Relaxed structures: Mg on CdS(10-10)

The contact is strained to fit the semiconductor's face, in one or more orientations, and the learned potential PET-MAD chose the terminations. DFT then relaxed each cell, with the semiconductor's middle held.

A periodic cell with two interfaces (Cd49Mg77S59), relaxed in r2SCAN:
185
Lattice="-8.3407 0 0 -4.1703 -13.555 0 -3.5473 -2.9726 39.6867" pbc="T T T"
S -8.341 -12.718 0.602
S -4.17 -12.718 0.602
Cd -8.341 -10.163 0.602
Cd -4.17 -10.163 0.602
S -8.341 -5.94 0.602
S -4.17 -5.94 0.602
Cd -8.341 -3.386 0.602
Cd -4.17 -3.386 0.602
Cd -12.511 -13.552 3.01
Cd -8.341 -13.552 3.01
S -8.341 -9.329 3.01
S -4.17 -9.329 3.01
Cd -8.341 -6.774 3.01
Cd -4.17 -6.774 3.01
S -8.341 -2.551 3.01
S -4.17 -2.551 3.01
S -10.426 -12.718 4.214
S -6.255 -12.718 4.214
Cd -10.426 -10.163 4.214
Cd -6.255 -10.163 4.214
S -10.426 -5.94 4.214
S -6.255 -5.94 4.214
Cd -6.255 -3.386 4.214
Cd -2.085 -3.386 4.214
Cd -6.33 -13.553 6.544
Cd -10.312 -13.639 6.587
S -10.426 -9.365 6.607
S -6.409 -9.346 6.589
Cd -10.468 -6.827 6.608
Cd -6.218 -6.816 6.623
S -6.01 -2.646 6.668
S -2.085 -2.578 6.824
Cd -8.175 -3.578 7.441
Cd -4.269 -10.222 7.515
S -12.487 -12.827 7.581
S -8.311 -12.697 7.782
S -8.355 -6.053 7.826
S -4.162 -6.139 7.954
Cd -8.41 -9.999 8.131
Cd -4.22 -3.555 8.394
Mg -1.91 -1.84 9.393
Mg -12.289 -12.367 9.91
S -4.194 -9.925 10.084
Mg -4.143 -7.425 10.066
Mg -8.26 -12.318 10.195
S -8.247 -3.145 10.151
Mg -8.347 -5.756 10.291
Cd -8.511 -9.439 10.844
Mg -6.067 -2.249 10.787
S -10.347 -13.395 10.87
S -6.061 -13.306 10.874
S -6.268 -6.785 11.145
Cd -3.597 -3.432 11.124
S -10.306 -7.06 11.286
Mg -5.69 -10.656 11.905
Mg -9.319 -2.66 12.453
Mg -5.729 -4.915 12.646
Mg -7.293 -13.646 13.158
Mg -10.565 -12.669 13.215
Mg -10.389 -8.826 13.208
Cd -8.189 -10.873 13.277
Cd -6.964 -8.212 13.316
Mg -10.601 -5.536 13.265
S -8.113 -4.625 13.424
S -12.147 -10.718 13.55
Cd -3.702 -2.963 13.771
S -12.326 -14.531 13.943
Mg -5.683 -11.237 15.311
Mg -7.314 -3.018 15.341
Mg -7.743 -6.123 15.51
Mg -5.181 -8.062 15.63
Mg -5.786 -14.438 15.783
Mg -8.478 -12.322 15.759
Mg -11.023 -10.405 15.828
Mg -8.196 -9.178 15.76
Mg -4.732 -5.006 15.754
Mg -10.639 -7.127 15.922
Mg -10.314 -3.946 16.031
Mg -11.197 -13.537 16.053
Mg -4.517 -1.77 16.097
Mg -6.331 -9.784 18.149
Mg -6.725 -12.902 18.288
Mg -12.206 -11.892 18.277
Mg -11.792 -8.732 18.325
Mg -6.002 -6.61 18.268
Mg -8.529 -4.593 18.261
Mg -9.278 -10.776 18.405
Mg -8.909 -7.65 18.422
Mg -5.696 -3.473 18.391
Mg -8.251 -1.543 18.354
Mg -3.118 -5.545 18.499
Mg -9.571 -13.891 18.604
Mg -2.819 -2.428 18.576
Mg -4.606 -10.301 20.806
Mg -7.175 -8.243 20.776
Mg -4.214 -7.241 20.841
Mg -6.963 -4.996 20.768
Mg -13.351 -13.424 20.883
Mg -7.533 -11.362 20.874
Mg -9.487 -3.036 21.041
Mg -6.615 -1.924 21.043
Mg -7.897 -14.473 21.084
Mg -10.443 -12.355 21.05
Mg -10.044 -9.254 21.068
Mg -4.047 -4.096 21.108
Mg -9.726 -6.194 21.167
Mg -6.031 -6.57 22.998
Mg -6.307 -9.806 23.283
Mg -12.563 -14.907 23.534
Mg -6.719 -12.904 23.552
Mg -12.158 -11.852 23.554
Mg -8.632 -4.599 23.57
Mg -5.841 -3.523 23.588
Mg -9.208 -10.894 23.651
Mg -11.748 -8.776 23.701
Mg -11.573 -5.614 23.74
Mg -2.915 -2.457 23.679
Mg -9.656 -13.937 23.821
Mg -8.747 -7.793 23.91
Mg -5.735 -7.827 25.563
S -3.484 -3.917 25.826
S -7.628 -3.828 25.847
S -11.79 -7.921 26.272
S -7.965 -7.774 26.415
Mg -11.961 -13.358 26.454
Mg -7.731 -13.311 26.518
Mg -9.738 -3.146 27.004
S -9.834 -14.432 27.186
Mg -5.548 -3.325 27.246
Mg -11.603 -5.801 27.445
S -14.013 -14.367 27.492
Mg -7.836 -5.634 27.523
S -11.93 -11.614 28.23
S -7.712 -11.571 28.271
Mg -12.018 -9.196 28.337
Mg -7.696 -9.148 28.392
Mg -13.989 -12.533 29.199
Cd -5.486 -5.727 29.287
Mg -9.836 -11.294 29.476
S -9.869 -8.86 29.493
S -5.664 -8.467 29.53
Cd -9.829 -5.007 29.487
Cd -3.53 -2.958 29.615
Mg -9.832 -14.541 29.65
Cd -7.649 -3.104 29.662
S -9.81 -12.751 31.437
S -13.978 -12.321 31.665
Cd -5.64 -9.751 31.712
Cd -9.788 -2.978 31.721
S -5.625 -5.375 31.842
Cd -9.817 -8.579 31.944
Cd -5.65 -2.816 31.908
S -9.792 -5.867 31.953
Cd -11.898 -13.086 32.99
Cd -7.716 -13.094 32.989
S -7.66 -15.66 33.101
S -11.964 -15.644 33.134
S -12.01 -8.92 33.098
S -7.623 -8.932 33.091
Cd -12.024 -6.327 33.097
Cd -7.563 -6.345 33.098
S -11.888 -12.301 35.473
S -7.718 -12.301 35.473
Cd -11.888 -9.747 35.473
Cd -7.718 -9.747 35.473
S -11.888 -5.524 35.473
S -7.718 -5.524 35.473
Cd -7.718 -2.969 35.473
Cd -3.547 -2.969 35.473
S -13.973 -15.69 36.677
S -9.803 -15.69 36.677
Cd -13.973 -13.136 36.677
Cd -9.803 -13.136 36.677
S -9.803 -8.913 36.677
S -5.632 -8.913 36.677
Cd -9.803 -6.358 36.677
Cd -5.632 -6.358 36.677
S -13.973 -12.301 39.085
S -9.803 -12.301 39.085
Cd -9.803 -9.747 39.085
Cd -5.632 -9.747 39.085
S -9.803 -5.524 39.085
S -5.632 -5.524 39.085
Cd -9.803 -2.969 39.085
Cd -5.632 -2.969 39.085

A periodic cell with two interfaces (Cd55Mg71S62), relaxed in r2SCAN:
188
Lattice="4.1703 6.7775 0 -12.511 6.7775 0 -3.9003 6.0867 40.0552" pbc="T T T"
S 0 0.837 0.602
Cd -4.17 3.392 0.602
Cd 0 3.392 0.602
S -8.341 7.615 0.602
S -4.17 7.615 0.602
S 0 7.615 0.602
Cd -8.341 10.169 0.602
Cd -4.17 10.169 0.602
S -4.17 4.226 3.01
S 0 4.226 3.01
Cd -8.341 6.781 3.01
Cd -4.17 6.781 3.01
Cd 0 6.781 3.01
S -8.341 11.004 3.01
S -4.17 11.004 3.01
Cd -8.341 13.558 3.01
Cd -2.085 3.392 4.214
S -10.426 7.615 4.214
S -6.255 7.615 4.214
S -2.085 7.615 4.214
S 2.085 7.615 4.214
Cd -10.426 10.169 4.214
Cd -6.256 10.169 4.214
Cd -2.085 10.169 4.214
S -6.31 4.209 6.624
S -2.163 4.268 6.595
Cd -10.387 6.798 6.626
Cd -6.215 6.763 6.615
Cd 2.071 6.824 6.63
S -10.421 11.049 6.583
S -6.24 11.021 6.604
Cd -2.079 6.83 6.65
Cd -0.036 3.47 7.714
S -12.497 7.699 7.736
Cd -4.223 3.418 7.849
S -8.29 7.636 7.804
Cd -4.204 10.115 7.844
Cd -8.342 10.193 7.763
S -4.174 7.56 7.914
S 0.011 7.644 7.875
S -0.074 4.465 10.056
S -8.36 11.197 10.122
Cd -8.229 6.708 10.198
Cd -8.301 13.762 10.175
S -4.335 4.246 10.264
Mg -4.144 6.737 10.269
Mg -0.025 6.956 10.251
S -4.334 10.938 10.264
S -10.312 8.056 11.044
Cd -6.485 9.787 11.143
Mg -10.504 10.551 11.086
Mg -2.13 3.616 11.16
S -2.093 7.625 11.339
S 2.098 7.929 11.296
Mg -2.257 10.076 11.335
S -6.156 7.341 11.521
Mg -9.782 8.338 13.336
Cd -2.268 5.111 13.601
S -7.677 9.833 13.647
Mg -9.657 14.646 13.626
S -3.021 10.404 13.672
Cd -11.854 11.772 13.696
Cd -2.428 7.881 14.288
Cd -5.055 6.274 14.362
Mg -5.365 10.756 14.373
Cd -9.073 11.887 14.376
S -11.809 9.058 14.516
S -5.129 13.248 14.818
S 1.341 8.666 15.441
Mg -7.799 8.343 15.764
Mg -7.316 13.866 15.966
Mg -2.579 10.407 16.134
Mg -3.676 4.362 16.186
Mg -0.872 5.591 16.227
Mg -10.429 13.21 16.429
Mg -10.926 10.254 16.736
Cd -5.376 9.361 16.83
Mg -3.135 7.453 17.232
Mg -4.888 12.271 17.231
Mg -5.979 6.426 17.261
Mg -0.306 8.378 17.304
Mg -13.799 9.387 17.271
Mg -8.012 11.164 17.268
Mg -10.01 8.02 18.856
Mg -2.277 5.027 18.984
Mg -1.027 10.789 19.003
Mg -8.768 13.722 19.002
Mg -7.037 8.833 19.093
Mg -11.801 12.723 19.07
Mg -3.943 9.837 19.216
Mg -4.601 6.936 20.004
Mg -12.37 9.857 19.985
Mg -9.424 10.859 20.029
Mg -6.414 11.813 19.967
Mg -3.41 12.762 19.967
Mg -1.623 7.901 20.051
Mg 1.367 8.852 20.056
Mg -3.746 4.501 21.76
Mg -8.506 8.369 21.78
Mg -5.54 9.34 21.834
Mg -2.53 10.371 21.835
Mg -13.294 12.257 21.835
Mg -7.367 14.211 21.823
Mg -10.331 13.261 22.004
Mg -3.122 7.524 22.73
Mg -4.899 12.246 22.696
Mg -6.057 6.473 22.796
Mg -10.784 10.301 22.819
Mg -7.85 11.243 22.814
Mg -0.111 8.369 22.938
Mg -9.662 16.188 23.026
Mg -2.662 5.224 24.435
Mg -1.175 10.764 24.519
Mg -5.84 14.61 24.504
Mg -4.145 9.817 24.582
Mg -7.023 8.776 24.668
Mg -8.819 13.473 24.664
Mg -11.944 12.259 24.807
S -13.721 10.382 25.44
Cd -6.33 11.708 25.399
Mg -3.428 12.666 25.424
Mg -1.819 8.023 25.584
Mg -4.742 6.944 25.844
Mg -9.157 10.606 25.935
Mg -11.321 15.678 26.535
Mg -11.868 9.338 26.752
S -12.669 13.495 26.854
S -9.263 14.202 27.001
Cd -9.035 7.863 27.169
Cd -3.655 9.181 27.481
Mg -1.509 11.242 27.564
Cd -4.737 11.73 27.892
Mg -6.737 9.547 28.184
Mg -7.335 13.048 28.175
Mg -14.219 11.965 28.295
Mg -10.784 12.615 28.317
S 0.575 10.273 28.5
S -8.782 11.063 28.524
S -12.264 10.582 28.885
Cd -4.736 7.06 29.048
Cd -3.318 13.652 29.382
S -2.24 6.919 29.915
Mg -10.152 9.606 29.966
Mg -0.534 8.69 30.114
S -11.017 14.026 30.259
S -7.125 14.27 30.267
Mg -9.254 15.654 30.278
Mg -3.898 10.651 30.39
Cd -1.864 13.014 31.76
S -1.801 10.148 31.865
S -5.768 10.403 32.072
Cd -14.459 12.76 32.249
Cd -6.044 12.967 32.241
S -10.085 16.997 32.225
S -10.039 10.356 32.296
Cd -10.291 12.871 32.395
S -4.064 6.84 33.4
Cd -7.877 9.482 33.401
S -3.871 13.709 33.391
Cd -12.208 16.258 33.449
Cd -3.82 9.384 33.463
S -12.442 13.719 33.507
S -8.159 13.706 33.511
Cd -7.968 16.251 33.479
Cd -3.9 6.09 35.842
S -12.241 10.313 35.842
S -8.071 10.313 35.842
S -3.9 10.313 35.842
Cd -12.241 12.867 35.842
Cd -8.071 12.867 35.842
Cd -3.9 12.867 35.842
S -12.241 17.09 35.842
S -5.985 6.924 37.045
Cd -10.156 9.479 37.045
Cd -5.986 9.479 37.045
Cd -1.815 9.479 37.045
S -14.326 13.702 37.045
S -10.156 13.702 37.045
S -5.986 13.702 37.045
Cd -10.156 16.256 37.045
S -10.156 10.313 39.453
S -5.986 10.313 39.453
S -1.815 10.313 39.453
Cd -14.326 12.867 39.453
Cd -10.156 12.867 39.453
Cd -5.986 12.867 39.453
Cd -1.815 12.867 39.453
S -10.156 17.09 39.453

A periodic cell with two interfaces (Cd48Mg63S57), relaxed in r2SCAN:
168
Lattice="8.3407 6.7775 0 -8.3407 6.7775 0 6.0066 0.5335 36.3008" pbc="T T T"
S 0 0.837 0.602
Cd 0 3.392 0.602
Cd 4.17 3.392 0.602
S -4.17 7.615 0.602
S 0 7.615 0.602
S 4.17 7.615 0.602
Cd 0 10.169 0.602
Cd 4.17 10.169 0.602
S -4.17 4.226 3.01
S 0 4.226 3.01
S 4.17 4.226 3.01
Cd -4.17 6.781 3.01
Cd 0 6.781 3.01
Cd 4.17 6.781 3.01
Cd 8.341 6.781 3.01
S 0 11.004 3.01
Cd -2.085 3.392 4.214
Cd 2.085 3.392 4.214
S -6.255 7.615 4.214
S -2.085 7.615 4.214
S 2.085 7.615 4.214
S 6.255 7.615 4.214
Cd -2.085 10.169 4.214
Cd 2.085 10.169 4.214
S -2.091 10.988 6.539
S -1.977 4.314 6.551
S 2.256 4.326 6.553
Cd -6.174 6.745 6.615
Cd 6.142 6.739 6.612
Cd 2.186 6.899 6.643
Cd -2.05 6.88 6.662
S 2.047 10.957 6.901
Cd 0.155 3.309 7.461
S 8.308 7.551 7.631
S 0.085 7.493 7.922
S -4.15 7.713 7.866
S 4.201 7.747 7.964
Cd 4.266 3.641 8.083
Cd 4.494 10.39 8.092
Cd -0.344 10.065 8.231
Mg 2.086 11.282 9.396
Mg 0.215 5.955 9.856
S 0.363 3.494 10.031
Cd 6.248 4.568 10.033
Mg 8.187 7.855 10.033
Mg -4.035 7.462 10.288
Mg 3.827 7.716 10.41
Mg 2.789 3.911 10.498
Cd 5.052 10.934 10.833
S 1.87 13.292 10.819
S -1.706 6.915 11.012
S 2.007 9.504 11.07
S 2.252 6.102 11.318
S 6.166 7.113 11.291
Mg -0.187 8.697 11.871
S 3.908 2.396 12.045
Mg 1.653 11.465 12.623
Mg 5.858 9.28 12.942
Mg 2.082 1.07 13.045
S -0.855 10.832 13.047
Mg -1.563 5.537 13.077
Mg 1.779 5.515 13.685
Mg 7.225 6.609 13.651
Mg 5.145 3.507 13.859
S 0.161 7.428 13.998
Cd 0.076 3.011 14.163
Cd 3.106 9.401 14.186
Cd 4.01 12.334 14.236
Mg 0.13 9.959 15.334
Mg 9.742 6.202 15.676
Mg 2.53 2.406 15.829
Mg 5.027 8.007 15.756
Mg 6.077 10.935 15.847
Mg 3.783 5.213 15.925
Mg -1.341 7.115 15.898
Mg 1.961 7.614 16.631
Mg 6.731 5.63 16.739
Mg 0.706 4.695 16.756
Mg 7.903 8.512 16.803
Mg 3.101 10.513 16.846
Mg 5.447 2.796 16.865
Mg -4.127 6.669 16.947
Mg -0.458 8.594 18.445
Mg 0.711 11.525 18.467
Mg 3.094 3.765 18.633
Mg -1.692 5.64 18.641
Mg 4.304 6.667 18.619
Mg 5.48 9.522 18.625
Mg 10.227 7.634 18.677
Mg 1.306 6.192 19.526
Mg 0.148 3.289 19.624
Mg 6.015 4.268 19.61
Mg 7.239 7.135 19.582
Mg 2.502 9.054 19.594
Mg -3.422 8.093 19.688
Mg 3.63 11.977 19.718
Mg 0.029 10.017 21.161
Mg 9.54 6.043 21.328
Mg 6.037 10.897 21.341
Mg 2.567 2.441 21.38
Mg 3.677 5.252 21.39
Mg -1.061 7.067 21.468
Mg 4.845 8.111 21.566
Cd 1.89 7.588 22.157
Mg 7.867 8.551 22.292
Mg 5.508 2.778 22.466
Mg 6.589 5.653 22.499
Mg 4.132 13.54 22.523
Mg 0.794 4.774 22.572
Mg 2.866 10.438 22.659
S 10.136 7.659 23.159
Cd -2.013 5.448 23.795
Cd -0.145 9.139 23.835
Mg 1.607 6.885 24.949
S 1.794 10.86 24.924
S 6.209 5.313 24.974
S 1.861 4.3 25.127
Mg 6.058 7.84 25.151
Mg -2.843 7.921 25.214
Mg 10.704 8.535 25.404
S 5.955 10.305 25.464
S -0.551 7.437 25.977
Mg 4.052 5.11 26.121
Mg 8.404 5.346 26.09
S 3.664 7.644 26.157
S 8.436 7.905 26.287
Mg 3.675 10.223 26.345
Mg 8.146 10.446 26.46
Cd 12.258 7.539 27.827
S 3.859 11.576 28.361
S 3.97 4.677 28.508
S 8.094 4.776 28.463
Cd -0.317 7.265 28.527
S -0.21 4.684 28.632
Cd 3.851 7.2 28.755
Cd 8.142 7.313 28.828
S 5.894 1.287 29.616
Cd 1.887 3.813 29.744
Cd 6.068 3.813 29.698
S 10.362 8.076 29.677
S 1.749 8.197 29.695
S 5.96 8.211 29.701
Cd 1.86 10.787 29.672
Cd 5.888 10.804 29.654
S 1.836 4.76 32.087
S 6.007 4.76 32.087
S 10.177 4.76 32.087
Cd -2.334 7.314 32.087
Cd 1.836 7.314 32.087
Cd 6.007 7.314 32.087
Cd 10.177 7.314 32.087
S 6.007 11.537 32.087
Cd 3.921 3.925 33.291
Cd 8.092 3.925 33.291
S -0.249 8.148 33.291
S 3.921 8.148 33.291
S 8.092 8.148 33.291
S 12.262 8.148 33.291
Cd 3.921 10.703 33.291
Cd 8.092 10.703 33.291
S 3.921 4.76 35.699
S 8.092 4.76 35.699
Cd -0.249 7.314 35.699
Cd 3.921 7.314 35.699
Cd 8.092 7.314 35.699
Cd 12.262 7.314 35.699
S 3.921 11.537 35.699
S 8.092 11.537 35.699

A periodic cell with two interfaces (Cd50Mg77S59), relaxed in r2SCAN:
186
Lattice="8.3407 6.7775 0 -8.3407 6.7775 0 5.8291 0.332 39.385" pbc="T T T"
S 0 0.837 0.602
Cd 0 3.392 0.602
Cd 4.17 3.392 0.602
S -4.17 7.615 0.602
S 0 7.615 0.602
S 4.17 7.615 0.602
Cd 0 10.169 0.602
Cd 4.17 10.169 0.602
S -4.17 4.226 3.01
S 0 4.226 3.01
S 4.17 4.226 3.01
Cd -4.17 6.781 3.01
Cd 0 6.781 3.01
Cd 4.17 6.781 3.01
Cd 8.341 6.781 3.01
S 0 11.004 3.01
Cd -2.085 3.392 4.214
Cd 2.085 3.392 4.214
S -6.255 7.615 4.214
S -2.085 7.615 4.214
S 2.085 7.615 4.214
S 6.255 7.615 4.214
Cd -2.085 10.169 4.214
Cd 2.085 10.169 4.214
Cd 2.067 6.618 6.51
S 1.999 4.147 6.632
S -1.744 4.263 6.618
S 6.027 4.299 6.612
Cd -6.33 6.765 6.598
Cd -1.993 6.784 6.612
Cd 6.288 6.86 6.604
S 2.134 10.896 6.729
S -4.164 7.661 7.596
Cd -0.251 10.208 7.564
Cd 4.523 10.409 7.716
S 4.087 7.744 7.755
S 8.324 7.654 7.826
S 0.153 7.645 7.985
Cd 3.995 3.444 8.173
Cd 0.178 3.598 8.509
Mg 2.126 9.041 9.005
Mg 4.103 6.008 9.582
Mg -4.225 6.876 9.843
Mg 8.309 6.428 9.89
S 0.404 10.668 10.066
S 4.325 11.173 10.182
Mg 0.052 6.765 10.44
Cd 3.109 3.378 10.893
S 6.133 6.072 10.924
S 2.587 7.536 10.869
S -2.263 7.799 11.008
S -6.355 7.119 11.095
Cd 0.233 3.97 11.284
Mg -1.759 10.364 11.378
Mg 2.305 11.518 11.539
Mg -2.343 5.267 11.96
Mg 5.066 8.007 12.009
Mg 1.246 1.788 13
Mg -3.572 8.529 13.25
Mg 2.225 7.78 13.337
Mg 2.96 4.488 13.422
Cd 6.846 9.595 13.51
S 1.971 10.221 13.515
Cd 0.204 5.701 13.565
S -3.935 6.08 13.752
S -1.456 9.809 13.81
Mg 4.182 10.327 14.518
Mg 4.854 7.272 14.989
Cd 7.983 7.327 15.143
Mg 0.344 11.294 15.057
Mg 5.505 4.336 15.375
Mg -2.035 5.557 15.401
Mg -5.712 6.831 15.399
Mg -0.321 8.072 15.369
Mg 0.275 3.468 15.646
Mg 2.093 5.995 15.802
Cd 3.107 2.874 15.872
Mg 5.814 9.208 17.052
Mg 2.612 9.367 17.117
Mg 6.803 6.06 17.474
Mg 4.362 11.939 17.702
Mg -0.387 9.951 17.881
Mg 1.438 12.295 17.892
Mg 3.886 6.703 18.012
Mg -2.162 7.562 17.972
Mg 8.599 8.442 18.044
Mg -0.953 4.731 18.175
Mg 3.227 1.216 18.252
Mg 4.947 3.705 18.264
Mg 2.005 4.197 18.327
Mg 0.875 7.167 18.302
Mg 4.394 10.003 19.926
Mg 5.736 7.207 20.098
Mg 6.831 4.247 20.543
Mg 8.586 6.67 20.473
Mg 1.456 10.473 20.454
Mg 7.36 9.647 20.572
Mg 3.145 12.939 20.604
Mg -2.264 5.77 20.653
Mg 1.989 2.365 20.842
Mg 0.802 5.271 20.833
Mg -0.42 8.173 20.816
Mg 4.949 1.877 20.852
Mg 2.743 7.665 20.874
Mg 3.893 4.864 21.011
Mg 5.27 8.837 22.645
Mg 6.482 6.015 22.837
Mg 4.325 11.747 23.112
Mg -1.068 4.451 23.207
Mg 9.61 5.581 23.176
Mg 8.367 8.328 23.172
Mg 0.855 6.969 23.342
Mg 2.445 9.484 23.327
Mg -0.47 9.948 23.414
Mg 3.162 1.107 23.483
Mg 1.997 4.045 23.5
Mg -2.137 7.332 23.603
Mg 4.973 3.533 23.721
Mg 3.719 6.544 24.167
S 8.12 9.794 25.241
Mg 0.406 5.403 25.836
Mg 6.157 5.503 25.921
Mg 5.585 9.911 25.972
Mg 9.638 7.882 26.114
Mg 1.214 11.053 26.079
Mg 4.287 13.302 26.062
Mg -1.389 8.994 26.222
S 4.719 7.563 26.276
Mg 3.364 3.557 26.36
S -1.639 6.584 26.549
S 3.54 11.099 26.876
S 8.153 6.164 27.29
Mg 2.59 7.783 27.612
S 0.583 9.286 27.717
S 5.415 3.925 27.935
S 1.822 5.352 27.875
S 6.631 10.163 28.272
Cd 3.396 1.313 28.387
Mg 6.449 7.765 28.666
Mg 7.759 4.259 28.978
Cd -2.33 7.216 29.128
Mg -0.255 5.051 29.282
Cd 4.293 10.515 29.266
Mg 3.833 5.217 29.352
Cd 9.278 8.513 29.52
S 4.091 7.722 29.563
Cd 12.038 7.349 31.188
Cd 7.723 7.202 31.341
S 7.87 4.544 31.385
Cd -0.644 7.156 31.38
S 3.756 11.424 31.494
S -0.297 4.504 31.646
S 3.722 4.617 31.673
Cd 3.618 7.167 32.048
S 9.966 7.801 32.741
Cd 1.628 10.587 32.701
Cd 5.85 10.588 32.733
S 5.688 1.185 32.796
Cd 1.701 3.535 32.84
Cd 5.87 3.703 32.751
S 1.403 8.026 32.773
S 5.817 8.033 32.868
S 1.659 4.558 35.171
S 5.829 4.558 35.171
S 9.999 4.558 35.171
Cd -2.512 7.113 35.171
Cd 1.659 7.113 35.171
Cd 5.829 7.113 35.171
Cd 9.999 7.113 35.171
S 5.829 11.336 35.171
Cd 3.744 3.724 36.375
Cd 7.914 3.724 36.375
S -0.426 7.947 36.375
S 3.744 7.947 36.375
S 7.914 7.947 36.375
S 12.085 7.947 36.375
Cd 3.744 10.501 36.375
Cd 7.914 10.501 36.375
S 3.744 4.558 38.783
S 7.914 4.558 38.783
Cd -0.426 7.113 38.783
Cd 3.744 7.113 38.783
Cd 7.914 7.113 38.783
Cd 12.085 7.113 38.783
S 3.744 11.336 38.783
S 7.914 11.336 38.783
